Relaxed structures from a DFT study of N on O's site next to interstitial H in La2O3 (P-3m1); at a 6-fold site of O

They can include metastable forms, forms that only their symmetry keeps from distorting, and reference structures, such as a clean host or a free molecule. Many lattices were held, and may come from another functional. Learned potentials proposed many of the starting structures, and made any amorphous part.

A supercell with the defect (1 H, 28 La, 1 N and 41 O atoms), relaxed in r2SCAN:
71
Lattice="9.8381 -3.408 0 1.9676 -10.224 -6.127 -1.9676 10.224 -6.127" pbc="T T T"
O 0.023 0.023 -12.231
La 7.909 -4.554 -10.743
La 5.892 -1.159 -10.744
La 1.973 -1.034 -10.724
La -0.016 2.292 -10.749
O 9.876 -5.695 -10.077
O 3.91 -2.286 -10.084
O 7.867 -2.281 -10.085
O 5.889 1.121 -10.112
O 1.963 1.192 -10.057
O 5.895 -7.962 -8.285
O 9.811 -7.971 -8.275
O 3.973 -4.558 -8.283
O 7.896 -4.547 -8.294
O 1.973 -1.094 -8.278
O 5.896 -1.144 -8.308
O -0.013 2.281 -8.283
O 3.944 2.288 -8.299
O 7.855 2.268 -8.342
La 5.898 1.132 -7.655
La -0.006 4.558 -7.654
La 7.852 -9.105 -7.61
La 1.976 -5.665 -7.646
La 5.935 -5.695 -7.618
La 9.859 -5.687 -7.642
La 3.928 -2.275 -7.646
La 7.868 -2.279 -7.638
La 1.967 1.169 -7.617
La 3.935 4.558 -7.649
O 1.971 -3.405 -6.176
N -0.004 6.816 -6.211
O 5.863 -10.217 -6.115
O 9.835 -10.247 -6.12
O 3.936 -6.816 -6.125
O 7.854 -6.817 -6.13
O 5.929 -3.394 -6.124
O 9.827 -3.385 -6.118
O 3.947 0.022 -6.127
O 7.833 0.016 -6.105
O 2.001 3.427 -6.115
O 5.916 3.376 -6.106
O 3.94 6.777 -6.099
H 0.003 6.821 -5.19
La 9.823 -7.956 -4.638
La 5.903 -7.93 -4.621
La 3.937 -4.546 -4.637
La 7.879 -4.525 -4.624
La 5.895 -1.152 -4.623
La 1.96 -1.122 -4.636
La 7.79 2.224 -4.596
La -0.011 2.294 -4.618
La 3.936 2.256 -4.62
La 2.06 5.633 -4.598
O 1.962 -5.666 -3.984
O 5.913 -5.665 -3.972
O 9.837 -5.681 -3.991
O 3.924 -2.272 -3.987
O 1.954 1.153 -3.975
O 0.006 4.576 -3.957
O 7.874 -2.258 -3.949
O 5.869 1.104 -3.921
O 3.992 4.52 -3.934
O 3.94 -4.547 -2.209
O 7.871 -4.532 -2.164
O 1.958 -1.124 -2.214
O -0.005 2.287 -2.175
O 5.902 -1.151 -2.149
La 9.838 -5.685 -1.531
La 3.919 -2.273 -1.528
La 7.873 -2.261 -1.504
La 1.959 1.141 -1.521

A supercell with the defect (1 H, 28 La, 1 N and 41 O atoms), relaxed in HSE06:
71
Lattice="9.8381 -3.408 0 1.9676 -10.224 -6.127 -1.9676 10.224 -6.127" pbc="T T T"
O 0.024 0.026 -12.227
La 7.907 -4.553 -10.733
La 5.891 -1.158 -10.734
La 1.971 -1.033 -10.719
La -0.018 2.292 -10.739
O 9.873 -5.695 -10.076
O 3.909 -2.286 -10.083
O 7.866 -2.281 -10.081
O 5.888 1.121 -10.11
O 1.961 1.19 -10.055
O 5.894 -7.962 -8.287
O 9.81 -7.971 -8.28
O 3.972 -4.557 -8.288
O 7.895 -4.546 -8.296
O 1.972 -1.094 -8.282
O 5.894 -1.143 -8.311
O -0.014 2.283 -8.281
O 3.942 2.289 -8.302
O 7.853 2.267 -8.345
La 1.976 -5.663 -7.658
La 9.858 -5.688 -7.653
La 3.925 -2.275 -7.657
La 5.896 1.132 -7.663
La -0.007 4.561 -7.662
La 3.934 4.559 -7.657
La 7.851 -9.104 -7.621
La 5.935 -5.696 -7.628
La 7.867 -2.279 -7.645
La 1.966 1.169 -7.627
O 1.972 -3.405 -6.182
N -0.005 6.817 -6.218
O 5.856 -10.215 -6.114
O 9.834 -10.249 -6.117
O 3.935 -6.815 -6.124
O 7.85 -6.819 -6.132
O 5.931 -3.392 -6.122
O 9.825 -3.384 -6.115
O 3.944 0.025 -6.125
O 7.826 0.018 -6.102
O 2.006 3.427 -6.114
O 5.92 3.37 -6.104
O 3.939 6.771 -6.095
H 0.002 6.821 -5.198
La 9.821 -7.958 -4.628
La 5.902 -7.93 -4.612
La 3.937 -4.546 -4.627
La 7.878 -4.524 -4.614
La 5.893 -1.153 -4.613
La 1.957 -1.121 -4.626
La 7.788 2.223 -4.591
La -0.013 2.293 -4.607
La 3.934 2.255 -4.612
La 2.061 5.632 -4.592
O 1.961 -5.665 -3.981
O 5.912 -5.665 -3.97
O 9.835 -5.683 -3.99
O 3.921 -2.272 -3.984
O 1.952 1.153 -3.972
O 0.005 4.575 -3.958
O 7.871 -2.258 -3.946
O 5.869 1.104 -3.919
O 3.988 4.52 -3.932
O 3.939 -4.547 -2.211
O 7.871 -4.532 -2.163
O 1.956 -1.123 -2.216
O -0.006 2.287 -2.177
O 5.899 -1.151 -2.147
La 9.839 -5.688 -1.539
La 3.914 -2.273 -1.536
La 7.872 -2.26 -1.512
La 1.958 1.142 -1.529

A supercell with the defect (1 H, 28 La, 1 N and 41 O atoms), relaxed in PBEsol:
71
Lattice="9.8381 -3.408 0 1.9676 -10.224 -6.127 -1.9676 10.224 -6.127" pbc="T T T"
O 0.026 0.035 -12.219
La 7.909 -4.554 -10.732
La 5.892 -1.161 -10.734
La 1.971 -1.029 -10.722
La -0.02 2.291 -10.741
O 9.878 -5.697 -10.075
O 3.905 -2.287 -10.082
O 7.865 -2.282 -10.074
O 5.886 1.118 -10.103
O 1.961 1.195 -10.05
O 5.893 -7.964 -8.292
O 9.808 -7.974 -8.282
O 3.977 -4.558 -8.292
O 7.9 -4.548 -8.297
O 1.971 -1.09 -8.286
O 5.892 -1.147 -8.312
O -0.016 2.284 -8.285
O 3.943 2.291 -8.304
O 7.852 2.265 -8.349
La 1.979 -5.657 -7.658
La 9.864 -5.692 -7.653
La 3.92 -2.277 -7.657
La 5.893 1.129 -7.659
La -0.006 4.563 -7.665
La 3.934 4.56 -7.655
La 7.848 -9.106 -7.619
La 5.938 -5.699 -7.626
La 7.867 -2.282 -7.643
La 1.966 1.173 -7.626
O 1.971 -3.406 -6.201
N -0.007 6.818 -6.233
O 9.826 -10.255 -6.111
O 5.85 -10.212 -6.116
O 3.941 -6.812 -6.123
O 7.845 -6.826 -6.13
O 5.936 -3.394 -6.116
O 9.824 -3.38 -6.109
O 3.942 0.029 -6.125
O 7.822 0.018 -6.095
O 2.011 3.429 -6.114
O 5.922 3.364 -6.101
O 3.94 6.766 -6.089
H 0.002 6.82 -5.197
La 9.815 -7.962 -4.63
La 5.902 -7.929 -4.614
La 3.94 -4.547 -4.63
La 7.878 -4.522 -4.615
La 5.894 -1.154 -4.615
La 1.955 -1.115 -4.629
La 7.785 2.221 -4.594
La -0.014 2.295 -4.608
La 3.934 2.255 -4.614
La 2.065 5.632 -4.595
O 1.96 -5.663 -3.981
O 5.913 -5.663 -3.964
O 9.836 -5.686 -3.989
O 3.917 -2.271 -3.984
O 1.951 1.154 -3.967
O 0.007 4.579 -3.957
O 7.873 -2.257 -3.94
O 5.867 1.102 -3.914
O 3.994 4.519 -3.927
O 3.94 -4.546 -2.215
O 7.873 -4.531 -2.167
O 5.897 -1.154 -2.153
O 1.953 -1.122 -2.22
O -0.007 2.291 -2.18
La 9.838 -5.691 -1.541
La 3.91 -2.272 -1.538
La 7.872 -2.257 -1.511
La 1.957 1.144 -1.526

A supercell with the defect (1 H, 28 La, 1 N and 41 O atoms), relaxed in RPBE:
71
Lattice="9.8381 -3.408 0 1.9676 -10.224 -6.127 -1.9676 10.224 -6.127" pbc="T T T"
O 0.022 0.027 -12.23
La 7.91 -4.553 -10.744
La 5.892 -1.16 -10.746
La 1.973 -1.032 -10.729
La -0.017 2.294 -10.75
O 9.877 -5.696 -10.084
O 3.908 -2.287 -10.091
O 7.868 -2.28 -10.086
O 5.89 1.12 -10.113
O 1.962 1.194 -10.06
O 5.896 -7.961 -8.283
O 9.811 -7.971 -8.276
O 3.974 -4.557 -8.285
O 7.898 -4.546 -8.292
O 1.973 -1.093 -8.279
O 5.894 -1.146 -8.307
O -0.013 2.282 -8.278
O 3.945 2.288 -8.297
O 7.855 2.267 -8.337
La 5.898 1.13 -7.653
La 7.852 -9.105 -7.609
La 1.977 -5.662 -7.648
La 5.936 -5.694 -7.618
La 9.86 -5.687 -7.643
La 3.925 -2.276 -7.647
La 7.868 -2.279 -7.636
La 1.967 1.169 -7.617
La -0.005 4.559 -7.65
La 3.938 4.557 -7.647
O 1.972 -3.405 -6.18
N -0.005 6.817 -6.218
O 5.863 -10.215 -6.115
O 9.836 -10.246 -6.118
O 3.936 -6.813 -6.125
O 7.855 -6.817 -6.129
O 5.928 -3.394 -6.123
O 9.828 -3.386 -6.117
O 3.945 0.02 -6.126
O 7.831 0.014 -6.105
O 2.004 3.425 -6.115
O 5.917 3.374 -6.106
O 3.943 6.776 -6.097
H 0.003 6.821 -5.19
La 9.823 -7.957 -4.637
La 5.905 -7.93 -4.622
La 3.939 -4.546 -4.636
La 7.882 -4.526 -4.624
La 5.894 -1.155 -4.624
La 1.96 -1.121 -4.635
La 7.789 2.223 -4.601
La -0.011 2.294 -4.619
La 3.935 2.256 -4.622
La 2.062 5.633 -4.603
O 1.963 -5.664 -3.983
O 5.915 -5.665 -3.973
O 9.839 -5.682 -3.991
O 3.922 -2.273 -3.986
O 7.874 -2.259 -3.951
O 1.954 1.153 -3.976
O 0.006 4.577 -3.966
O 5.868 1.102 -3.923
O 3.994 4.519 -3.936
O 3.942 -4.548 -2.203
O 7.874 -4.533 -2.16
O 1.959 -1.122 -2.207
O -0.005 2.289 -2.174
O 5.901 -1.152 -2.144
La 9.84 -5.687 -1.526
La 3.918 -2.273 -1.523
La 7.875 -2.261 -1.503
La 1.959 1.143 -1.519
